Relaxed point defects in CaPrMg4 (P4/nmm)

Each is one defect in a periodic cell, named by the atoms that it adds and removes. Nearby atoms may have rearranged, and its site needn't be the most stable one. Unless it was free, the lattice is the bulk crystal's, which may come from another functional.

One interstitial H atom (Ca2HMg8Pr2), relaxed in r2SCAN with the lattice free:
13
Lattice="5.2582 0 0 0 5.2582 0 0 -0.0001 11.7206" pbc="T T T"
H 3.98 1.302 0.033
Ca 3.98 3.931 0.117
Mg 3.98 1.302 2.21
Mg 1.351 3.931 2.157
Mg 3.98 3.931 4.024
Pr 1.351 1.302 4.098
Mg 3.98 1.302 5.893
Mg 1.351 3.931 5.893
Pr 3.98 3.931 7.687
Mg 1.351 1.302 7.762
Mg 3.98 1.302 9.576
Mg 1.351 3.931 9.629
Ca 1.351 1.302 11.669
